Relaxed surfaces of In2SbSe (P4/mmm)

Miller indices refer to the conventional cell with roughly a = 4.1 Å, c = 5.8 Å. A slab's termination, or an adsorbate's site, needn't be the most stable one. Unless it was free, the lattice is the bulk crystal's, which may come from another functional.

A (001) slab with InSe beyond the crystal's formula (In5Sb2Se3), relaxed in r2SCAN+rVV10:
10
Lattice="4.2088 0 0 0 4.2088 0 0 0 26.1121" pbc="T T F"
Se 2.104 2.104 7.045
In 0 0 7.205
In 2.104 2.104 9.975
Sb 0 0 10.18
In 0 0 13.056
Se 2.104 2.104 13.056
Sb 0 0 15.932
In 2.104 2.104 16.137
In 0 0 18.907
Se 2.104 2.104 19.067

A (001) slab with In4Se2 beyond the crystal's formula (In8Sb2Se4), relaxed in r2SCAN+rVV10:
14
Lattice="5.9522 0 0 0 5.9522 0 0 0 26.1121" pbc="T T F"
In 4.462 1.273 8.14
Se 0.108 2.888 10.059
In 2.842 2.866 10.09
In 0.136 5.632 10.084
Se 2.869 5.61 10.062
Sb 2.976 2.724 13.059
In 0 2.795 13.056
In 2.976 5.708 13.056
Sb 0 5.779 13.053
In 3.112 2.871 16.028
In 5.818 5.637 16.022
Se 5.845 2.894 16.05
Se 3.084 5.615 16.053
In 1.486 1.278 17.972

A (001) slab with In2 beyond the crystal's formula (In10Sb4Se4), relaxed in r2SCAN+rVV10:
18
Lattice="4.2088 0 0 0 8.4176 0 0 0 26.1121" pbc="T T F"
In 0 4.246 6.979
In 0 8.38 6.979
Se 2.104 6.313 7.081
In 2.104 6.313 9.862
Sb 0 0.012 10.138
Sb 0 4.196 10.138
In 2.104 2.104 10.305
Se 2.104 2.104 13.03
In 0 0 13.056
In 0 4.209 13.056
Se 2.104 6.313 13.082
In 2.104 6.313 15.807
Sb 0 4.221 15.974
Sb 0 8.405 15.974
In 2.104 2.104 16.25
Se 2.104 2.104 19.031
In 0 0.037 19.134
In 0 4.172 19.134

A (001) slab with InSb beyond the crystal's formula (In5Sb3Se2), relaxed in r2SCAN+rVV10:
10
Lattice="4.2088 0 0 0 4.2088 0 0 0 26.1121" pbc="T T F"
Sb 0 0 7.107
In 2.104 2.104 7.374
In 0 0 10.041
Se 2.104 2.104 10.186
Sb 0 0 13.056
In 2.104 2.104 13.056
Se 2.104 2.104 15.926
In 0 0 16.071
In 2.104 2.104 18.738
Sb 0 0 19.005

A (001) slab with Sb3Se beyond the crystal's formula (In6Sb6Se4), relaxed in r2SCAN+rVV10:
16
Lattice="5.9522 0 0 0 5.9522 0 0 0 26.1121" pbc="T T F"
Sb 1.204 3.056 7.76
Sb 1.781 5.883 7.76
Se 3.15 0.009 10.038
Se 5.785 2.977 10.038
In 5.911 0.041 10.057
In 3.024 2.946 10.058
Sb 0 0 13.056
In 2.976 0 13.056
In 0 2.976 13.056
Sb 2.976 2.976 13.056
Se 0.168 2.975 16.075
In 2.928 3.007 16.054
In 0.041 5.911 16.055
Se 2.803 5.943 16.074
Sb 4.171 0.069 18.352
Sb 4.748 2.896 18.352

A (001) slab with In6Se2 beyond the crystal's formula (In10Sb2Se4), relaxed in r2SCAN+rVV10:
16
Lattice="5.9522 0 0 0 5.9522 0 0 0 26.1121" pbc="T T F"
In 4.532 0.024 7.732
In 4.396 3 7.732
Se 2.947 0.004 10.051
Se 0.029 2.98 10.051
In 2.745 2.959 10.11
In 0.231 5.935 10.11
Sb 0 0 13.056
In 2.976 0 13.056
In 0 2.976 13.056
Sb 2.976 2.976 13.056
In 5.721 0.017 16.003
In 3.207 2.993 16.003
Se 5.923 2.972 16.061
Se 3.005 5.948 16.061
In 1.556 2.952 18.381
In 1.42 5.928 18.381
